Relaxed crystal structures

Lu2AuN2 (I4/mmm), relaxed in r2SCAN:
{"group": "I4/mmm", "cell": {"a": 3.357, "c": 12.735}, "sites": [["Lu", "4e", 0, 0, 0.3433], ["Au", "2a", 0, 0, 0], ["N", "4e", 0, 0, 0.1666]]}

Na2TaN2 (P-3m1), relaxed in r2SCAN:
{"group": "P-3m1", "cell": {"a": 3.138, "c": 8.888}, "sites": [["Ta", "1a", 0, 0, 0], ["N", "2d", "1/3", "2/3", 0.1234], ["Na", "2d", "2/3", "1/3", 0.3132]]}

PtSc2N2 (I4/mmm), relaxed in r2SCAN:
{"group": "I4/mmm", "cell": {"a": 3.16, "c": 12.423}, "sites": [["Sc", "4e", 0, 0, 0.3404], ["Pt", "2a", 0, 0, 0], ["N", "4e", 0, 0, 0.1672]]}

PdSc2N2 (I4/mmm), relaxed in r2SCAN:
{"group": "I4/mmm", "cell": {"a": 3.154, "c": 12.542}, "sites": [["Sc", "4e", 0, 0, 0.3386], ["Pd", "2a", 0, 0, 0], ["N", "4e", 0, 0, 0.1667]]}

PtZr2N2 (I4/mmm), relaxed in r2SCAN:
{"group": "I4/mmm", "cell": {"a": 3.235, "c": 12.379}, "sites": [["Zr", "4e", 0, 0, 0.3488], ["Pt", "2a", 0, 0, 0], ["N", "4e", 0, 0, 0.1692]]}

Zr2IrN2 (I4/mmm), relaxed in r2SCAN:
{"group": "I4/mmm", "cell": {"a": 3.198, "c": 12.381}, "sites": [["Zr", "4e", 0, 0, 0.3508], ["Ir", "2a", 0, 0, 0], ["N", "4e", 0, 0, 0.1697]]}

Zr2RuN2 (I4/mmm), relaxed in r2SCAN:
{"group": "I4/mmm", "cell": {"a": 3.176, "c": 12.454}, "sites": [["Zr", "4e", 0, 0, 0.3528], ["Ru", "2a", 0, 0, 0], ["N", "4e", 0, 0, 0.1706]]}

Zr2OsN2 (I4/mmm), relaxed in r2SCAN:
{"group": "I4/mmm", "cell": {"a": 3.175, "c": 12.507}, "sites": [["Zr", "4e", 0, 0, 0.3533], ["Os", "2a", 0, 0, 0], ["N", "4e", 0, 0, 0.1706]]}

Th2RuN2 (I4/mmm), relaxed in PBEsol:
{"group": "I4/mmm", "cell": {"a": 3.552, "c": 12.823}, "sites": [["Th", "4e", 0, 0, 0.3561], ["Ru", "2a", 0, 0, 0], ["N", "4e", 0, 0, 0.169]]}

Ca2ScN2 (P-3m1), relaxed in PBEsol:
{"group": "P-3m1", "cell": {"a": 3.35, "c": 8.944}, "sites": [["Sc", "1a", 0, 0, 0], ["N", "2d", "1/3", "2/3", 0.1416], ["Ca", "2d", "2/3", "1/3", 0.2846]]}

NiSc2N2 (I4/mmm), relaxed in r2SCAN:
{"group": "I4/mmm", "cell": {"a": 3.159, "c": 11.731}, "sites": [["Sc", "4e", 0, 0, 0.3438], ["Ni", "2a", 0, 0, 0], ["N", "4e", 0, 0, 0.1598]]}

Th2IrN2 (I4/mmm), relaxed in PBEsol:
{"group": "I4/mmm", "cell": {"a": 3.599, "c": 12.625}, "sites": [["Th", "4e", 0, 0, 0.3546], ["Ir", "2a", 0, 0, 0], ["N", "4e", 0, 0, 0.1664]]}

RhZr2N2 (I4/mmm), relaxed in r2SCAN:
{"group": "I4/mmm", "cell": {"a": 3.197, "c": 12.35}, "sites": [["Zr", "4e", 0, 0, 0.3504], ["Rh", "2a", 0, 0, 0], ["N", "4e", 0, 0, 0.1693]]}

RhZr2N2 (I4/mmm), relaxed in PBEsol:
{"group": "I4/mmm", "cell": {"a": 3.179, "c": 12.238}, "sites": [["Zr", "4e", 0, 0, 0.3496], ["Rh", "2a", 0, 0, 0], ["N", "4e", 0, 0, 0.1689]]}

RhTh2N2 (I4/mmm), relaxed in r2SCAN:
{"group": "I4/mmm", "cell": {"a": 3.62, "c": 12.776}, "sites": [["Th", "4e", 0, 0, 0.3552], ["Rh", "2a", 0, 0, 0], ["N", "4e", 0, 0, 0.1676]]}
